Relaxed point defects in Ca18HfSn11O42 (P1)

Each is one defect in a periodic cell, named by the atoms that it adds and removes. Nearby atoms may have rearranged, and its site needn't be the most stable one. Unless it was free, the lattice is the bulk crystal's, which may come from another functional.

One interstitial H atom (Ca36HHf2O84Sn22, charge +1), relaxed in r2SCAN:
145
Lattice="-0.0071 -0.0031 -11.4446 10.2212 -0.0033 -5.7159 4.5469 -16.0647 -0.0015" pbc="T T T"
Ca 13.615 -12.143 -16.914
Ca 12.121 -6.768 -16.887
Ca 10.594 -1.417 -16.887
O 12.581 -14.066 -15.481
O 11.049 -8.736 -15.49
O 9.563 -3.388 -15.472
Ca 10.741 -15.729 -14.652
Ca 9.228 -10.353 -14.679
Ca 7.71 -4.994 -14.661
O 10.435 -0.807 -14.561
O 13.413 -11.471 -14.525
O 11.953 -6.168 -14.55
Sn 11.684 -12.586 -14.323
Sn 10.191 -7.223 -14.334
Sn 8.691 -1.884 -14.326
O 9.95 -13.625 -14.097
O 8.441 -8.257 -14.108
O 6.933 -2.891 -14.111
Ca 14.328 -14.711 -14.024
Ca 12.784 -9.241 -14.019
Ca 11.33 -3.97 -14.017
O 10.835 -11.095 -13.157
O 9.36 -5.728 -13.169
O 7.859 -0.36 -13.174
O 12.453 -13.519 -12.627
O 10.939 -8.18 -12.626
O 9.411 -2.816 -12.609
Ca 7.042 -10.94 -11.874
Ca 9.956 -13.09 -11.773
Ca 8.505 -7.736 -11.784
Ca 5.531 -5.707 -11.797
Ca 6.986 -2.416 -11.78
Ca 4.013 -0.381 -11.78
O 14.527 -15.275 -11.683
O 11.51 -4.579 -11.686
Sn 12.474 -15.259 -11.473
Sn 10.98 -9.915 -11.479
Sn 4.541 -8.837 -11.477
Sn 9.462 -4.555 -11.467
Sn 3.029 -3.493 -11.473
Sn 6.06 -14.153 -11.426
O 10.439 -15.294 -11.251
O 6.308 -7.833 -11.276
O 7.434 -4.618 -11.253
O 8.949 -9.938 -11.228
O 4.791 -2.481 -11.249
O 7.754 -13.002 -11.06
Ca 13.635 -12.137 -11.149
O 6.939 -15.651 -10.274
O 11.03 -11.629 -10.305
O 5.383 -10.341 -10.299
O 9.532 -6.271 -10.306
O 3.869 -4.997 -10.322
O 8.001 -0.912 -10.302
O 12.623 -14.08 -9.764
O 11.096 -8.735 -9.751
O 3.836 -7.903 -9.756
O 9.581 -3.361 -9.757
O 2.318 -2.549 -9.754
O 5.28 -13.231 -9.733
H 7.513 -11.842 -9.583
Ca 10.786 -15.754 -8.932
Ca 9.35 -10.268 -8.915
Ca 6.26 -8.279 -8.945
Ca 7.718 -4.983 -8.926
Ca 4.74 -2.942 -8.921
Ca 7.861 -13.911 -8.848
O 13.465 -11.524 -8.803
Sn 11.732 -12.596 -8.615
Hf 5.172 -11.515 -8.623
O 7.401 -11.548 -8.641
Sn 10.22 -7.203 -8.609
Sn 3.786 -6.149 -8.621
Sn 8.709 -1.864 -8.608
Sn 2.25 -0.835 -8.605
O 10.009 -13.65 -8.386
O 8.455 -8.231 -8.409
O 5.816 -6.088 -8.412
O 6.938 -2.867 -8.406
O 4.283 -0.703 -8.406
O 3.713 -4.442 -7.453
O 6.704 -15.209 -7.409
O 10.885 -11.118 -7.429
O 5.357 -9.842 -7.43
O 9.365 -5.727 -7.443
O 7.879 -0.372 -7.437
O 12.459 -13.546 -6.899
O 5.257 -12.659 -6.907
O 10.931 -8.193 -6.913
O 3.682 -7.366 -6.925
O 9.418 -2.822 -6.898
O 2.158 -1.996 -6.89
Ca 10.035 -13.134 -6.072
Ca 8.496 -7.752 -6.081
Ca 5.531 -5.694 -6.081
Ca 6.988 -2.4 -6.072
Ca 4.006 -0.373 -6.052
Ca 7.028 -11.075 -6.04
O 2.825 -9.937 -5.997
O 13.028 -9.933 -5.953
O 11.512 -4.571 -5.962
Sn 10.97 -9.921 -5.753
Sn 4.569 -8.838 -5.767
Sn 12.498 -15.275 -5.738
Sn 6.047 -14.208 -5.744
Sn 9.46 -4.557 -5.747
Sn 3.028 -3.493 -5.746
O 7.821 -13.188 -5.612
O 8.929 -9.971 -5.581
O 4.792 -2.48 -5.555
O 10.464 -15.339 -5.535
O 6.308 -7.802 -5.536
O 7.429 -4.603 -5.546
Ca 1.927 -6.763 -5.443
Ca 0.397 -1.41 -5.429
O 6.93 -15.662 -4.554
O 11.001 -11.631 -4.576
O 5.38 -10.333 -4.588
O 9.515 -6.279 -4.587
O 3.874 -4.992 -4.597
O 8.017 -0.924 -4.577
O 5.376 -13.225 -4.045
O 3.838 -7.893 -4.045
O 2.325 -2.518 -4.033
Ca 7.792 -13.675 -3.254
Ca 6.252 -8.271 -3.21
Ca 4.749 -2.952 -3.217
O 1.739 -6.131 -3.109
O 0.234 -0.764 -3.092
Hf 5.31 -11.506 -2.898
Sn 3.787 -6.147 -2.892
Sn 2.283 -0.779 -2.864
O 7.342 -11.471 -2.699
O 5.815 -6.084 -2.679
O 4.309 -0.754 -2.666
Ca 4.146 -14.644 -2.56
Ca 2.645 -9.297 -2.577
Ca 1.122 -3.93 -2.576
O 6.825 -15.101 -1.666
O 5.23 -9.798 -1.728
O 3.719 -4.428 -1.732
O 5.221 -12.679 -1.174
O 3.673 -7.341 -1.183
O 2.163 -1.966 -1.157
O 4.337 -15.265 -0.228

One interstitial H atom (Ca36HHf2O84Sn22, charge -1), loosely relaxed in r2SCAN:
145
Lattice="-0.0071 -0.0031 -11.4446 10.2212 -0.0033 -5.7159 4.5469 -16.0647 -0.0015" pbc="T T T"
Ca 13.616 -12.126 -16.884
Ca 12.078 -6.82 -16.863
O 12.581 -14.131 -15.472
O 9.573 -3.38 -15.487
O 11.112 -8.729 -15.446
Ca 10.747 -15.721 -14.661
Ca 7.719 -5.031 -14.672
O 10.432 -0.79 -14.554
O 13.429 -11.562 -14.547
Ca 9.224 -10.329 -14.547
Sn 11.705 -12.603 -14.331
Sn 10.202 -7.231 -14.312
Sn 8.691 -1.877 -14.335
O 9.956 -13.624 -14.115
O 6.95 -2.924 -14.113
Ca 14.349 -14.661 -14.01
O 8.442 -8.216 -14.017
O 9.43 -5.643 -13.237
O 7.832 -0.395 -13.161
O 10.876 -11.112 -13.13
O 12.436 -13.557 -12.618
O 10.923 -8.195 -12.603
O 9.423 -2.783 -12.613
Ca 10.005 -13.117 -11.793
Ca 5.537 -5.721 -11.781
Ca 6.998 -2.432 -11.786
Ca 4.012 -0.352 -11.799
O 14.536 -15.298 -11.678
Ca 7.038 -11.089 -11.731
O 13.006 -9.916 -11.622
Ca 8.505 -7.751 -11.635
Sn 12.483 -15.282 -11.464
Sn 6.029 -14.216 -11.477
Sn 4.532 -8.832 -11.462
Sn 9.506 -4.523 -11.505
Sn 3.05 -3.495 -11.467
Sn 10.958 -9.926 -11.425
O 10.45 -15.32 -11.259
O 7.804 -13.216 -11.293
O 7.474 -4.66 -11.271
O 4.801 -2.455 -11.263
Ca 13.613 -12.122 -11.155
O 8.93 -9.983 -11.203
O 6.283 -7.826 -11.245
Ca 12.116 -6.741 -11.179
Ca 0.404 -1.428 -11.159
O 9.778 -6.211 -10.436
O 6.891 -15.717 -10.328
O 11.062 -11.667 -10.325
O 5.331 -10.355 -10.316
O 3.919 -4.957 -10.285
O 7.978 -0.932 -10.292
O 12.596 -14.093 -9.751
O 5.309 -13.261 -9.787
O 9.602 -3.351 -9.781
O 2.322 -2.536 -9.759
O 11.105 -8.721 -9.735
O 3.811 -7.896 -9.748
Ca 7.804 -13.708 -8.975
Ca 7.735 -5.107 -8.962
Ca 10.762 -15.724 -8.94
Ca 6.249 -8.332 -8.851
Ca 4.77 -2.956 -8.938
O 13.447 -11.53 -8.78
Ca 9.083 -10.172 -8.803
O 8.442 -7.853 -8.829
O 1.737 -6.137 -8.834
O 10.436 -0.788 -8.819
Sn 10.287 -7.142 -8.655
Sn 11.691 -12.571 -8.602
Hf 5.289 -11.531 -8.615
Sn 3.784 -6.156 -8.609
Sn 8.7 -1.896 -8.611
Sn 2.268 -0.798 -8.615
O 7.293 -11.58 -8.496
O 9.976 -13.645 -8.391
O 5.81 -6.117 -8.383
O 6.969 -2.959 -8.413
O 4.304 -0.742 -8.42
Ca 14.359 -14.646 -8.305
Ca 2.645 -9.34 -8.262
Ca 12.849 -9.316 -8.29
Ca 1.118 -3.954 -8.323
O 6.744 -15.139 -7.46
O 5.041 -9.838 -7.472
O 9.456 -5.643 -7.495
O 10.791 -11.092 -7.425
H 7.558 -9.389 -7.356
O 3.76 -4.424 -7.446
O 7.821 -0.42 -7.436
O 12.435 -13.545 -6.896
O 5.175 -12.712 -6.902
O 10.811 -8.205 -6.923
O 3.67 -7.317 -6.882
O 9.434 -2.82 -6.886
O 2.184 -1.951 -6.893
Ca 8.432 -7.835 -6.186
Ca 9.999 -13.124 -6.075
Ca 7.08 -11.006 -6.096
Ca 5.528 -5.693 -6.08
Ca 7.003 -2.424 -6.087
Ca 4.011 -0.339 -6.088
O 14.528 -15.319 -5.991
O 12.993 -9.911 -5.962
O 1.344 -4.517 -6.016
Sn 12.481 -15.287 -5.754
Sn 6.054 -14.185 -5.753
Sn 3.065 -3.464 -5.755
Sn 10.947 -9.93 -5.704
Sn 4.542 -8.827 -5.74
Sn 9.478 -4.579 -5.745
O 10.451 -15.323 -5.539
O 7.813 -13.174 -5.543
O 6.268 -7.77 -5.485
O 7.448 -4.624 -5.55
O 4.812 -2.435 -5.546
Ca 0.424 -1.405 -5.428
O 8.962 -9.955 -5.344
O 6.901 -15.697 -4.599
O 11.046 -11.672 -4.594
O 5.381 -10.331 -4.585
O 9.525 -6.33 -4.621
O 3.936 -4.937 -4.564
O 7.987 -0.941 -4.581
O 5.369 -13.225 -4.033
O 3.834 -7.887 -4.011
O 2.335 -2.528 -4.031
Ca 7.777 -13.649 -3.211
Ca 6.279 -8.298 -3.184
Ca 4.759 -2.942 -3.211
O 1.794 -6.087 -3.103
Hf 5.308 -11.494 -2.886
Sn 3.82 -6.142 -2.883
Sn 2.273 -0.792 -2.89
O 4.304 -0.739 -2.677
O 7.325 -11.457 -2.626
O 5.84 -6.114 -2.647
Ca 1.108 -3.918 -2.559
O 6.743 -15.145 -1.739
O 5.192 -9.795 -1.721
O 3.78 -4.429 -1.706
O 5.191 -12.706 -1.184
O 3.647 -7.329 -1.164
O 2.172 -1.991 -1.178
O 1.32 -4.581 -0.221

One interstitial H atom (Ca36HHf2O84Sn22, atomic moments summing to 0.7 μB), loosely relaxed in r2SCAN:
145
Lattice="-0.0071 -0.0031 -11.4446 10.2212 -0.0033 -5.7159 4.5469 -16.0647 -0.0015" pbc="T T T"
Ca 13.634 -12.134 -16.886
Ca 12.121 -6.779 -16.86
O 12.6 -14.101 -15.482
O 11.102 -8.726 -15.458
O 9.568 -3.378 -15.474
Ca 10.748 -15.724 -14.662
Ca 7.718 -5.007 -14.652
Ca 9.234 -10.354 -14.609
O 13.453 -11.542 -14.541
O 10.432 -0.79 -14.544
Sn 11.719 -12.593 -14.335
Sn 10.214 -7.227 -14.317
Sn 8.691 -1.875 -14.328
O 9.972 -13.62 -14.118
O 8.448 -8.235 -14.104
O 6.938 -2.903 -14.117
Ca 14.362 -14.658 -14.016
Ca 11.322 -3.944 -14.008
O 10.886 -11.096 -13.152
O 9.374 -5.719 -13.166
O 7.839 -0.385 -13.163
O 12.443 -13.54 -12.617
O 10.926 -8.177 -12.603
O 9.412 -2.82 -12.609
Ca 10.014 -13.123 -11.797
Ca 7.042 -11.083 -11.766
Ca 8.492 -7.758 -11.771
Ca 5.522 -5.701 -11.788
Ca 6.982 -2.41 -11.79
Ca 4.01 -0.355 -11.798
O 14.54 -15.288 -11.686
O 13.021 -9.924 -11.652
Sn 12.488 -15.276 -11.47
Sn 6.049 -14.208 -11.476
Sn 10.971 -9.917 -11.462
Sn 4.538 -8.834 -11.483
Sn 9.463 -4.557 -11.464
Sn 3.028 -3.487 -11.47
O 10.456 -15.325 -11.26
O 7.817 -13.196 -11.276
O 8.935 -9.965 -11.267
O 6.293 -7.813 -11.262
O 7.432 -4.62 -11.255
O 4.785 -2.464 -11.263
Ca 13.645 -12.13 -11.167
Ca 0.394 -1.417 -11.155
O 6.897 -15.71 -10.321
O 10.998 -11.63 -10.294
O 5.359 -10.333 -10.313
O 9.553 -6.277 -10.31
O 3.876 -4.977 -10.304
O 7.997 -0.927 -10.301
O 12.608 -14.084 -9.762
O 5.354 -13.242 -9.772
O 3.832 -7.891 -9.75
O 2.308 -2.542 -9.755
O 11.081 -8.738 -9.735
O 9.573 -3.38 -9.748
Ca 7.791 -13.699 -8.953
Ca 10.753 -15.722 -8.937
Ca 9.23 -10.382 -8.946
Ca 6.195 -8.291 -8.933
Ca 7.718 -5.007 -8.929
Ca 4.746 -2.95 -8.936
O 13.46 -11.527 -8.811
O 1.731 -6.13 -8.82
O 10.438 -0.787 -8.824
Sn 11.721 -12.583 -8.609
Hf 5.306 -11.515 -8.62
Sn 10.245 -7.208 -8.601
Sn 3.777 -6.143 -8.607
Sn 8.696 -1.874 -8.607
Sn 2.265 -0.801 -8.612
O 8.44 -8.187 -8.502
O 9.977 -13.618 -8.401
O 7.324 -11.52 -8.44
O 5.809 -6.091 -8.403
O 6.942 -2.902 -8.399
O 4.297 -0.744 -8.41
Ca 2.64 -9.329 -8.288
Ca 12.854 -9.325 -8.295
O 6.745 -15.146 -7.456
O 5.147 -9.811 -7.464
H 7.726 -9.286 -7.48
O 10.858 -11.09 -7.429
O 9.361 -5.741 -7.436
O 3.727 -4.428 -7.442
O 7.839 -0.39 -7.441
O 12.447 -13.539 -6.898
O 5.203 -12.697 -6.903
O 10.896 -8.174 -6.88
O 3.672 -7.325 -6.891
O 9.421 -2.825 -6.894
O 2.158 -1.978 -6.895
Ca 10.015 -13.121 -6.076
Ca 7.075 -11.04 -6.081
Ca 5.526 -5.692 -6.077
Ca 6.985 -2.407 -6.073
Ca 4.011 -0.351 -6.08
O 14.538 -15.298 -5.977
O 13.018 -9.925 -5.956
Ca 8.495 -7.749 -6.045
O 1.295 -4.565 -5.965
Sn 12.489 -15.278 -5.75
Sn 6.062 -14.195 -5.752
Sn 4.552 -8.828 -5.751
Sn 10.967 -9.92 -5.726
Sn 9.465 -4.558 -5.741
Sn 3.034 -3.479 -5.746
O 10.457 -15.324 -5.542
O 7.822 -13.172 -5.548
O 6.293 -7.788 -5.514
O 7.435 -4.614 -5.537
O 4.79 -2.459 -5.542
O 8.955 -9.944 -5.448
Ca 1.909 -6.76 -5.438
Ca 0.399 -1.409 -5.435
O 6.911 -15.694 -4.594
O 11.023 -11.644 -4.581
O 5.387 -10.328 -4.591
O 9.53 -6.276 -4.574
O 3.89 -4.971 -4.579
O 8 -0.93 -4.581
O 5.375 -13.225 -4.041
O 3.828 -7.89 -4.025
O 2.317 -2.532 -4.033
Ca 7.792 -13.663 -3.219
Ca 6.26 -8.289 -3.199
Ca 4.75 -2.946 -3.212
O 1.744 -6.118 -3.104
Hf 5.319 -11.5 -2.896
Sn 3.793 -6.146 -2.885
Sn 2.271 -0.792 -2.89
O 7.335 -11.464 -2.655
O 5.822 -6.098 -2.665
O 4.302 -0.743 -2.68
Ca 4.149 -14.648 -2.585
Ca 1.116 -3.921 -2.57
O 6.748 -15.139 -1.738
O 5.207 -9.795 -1.732
O 3.737 -4.429 -1.72
O 5.207 -12.693 -1.181
O 3.661 -7.33 -1.171
O 2.16 -1.982 -1.176
O 1.295 -4.576 -0.248
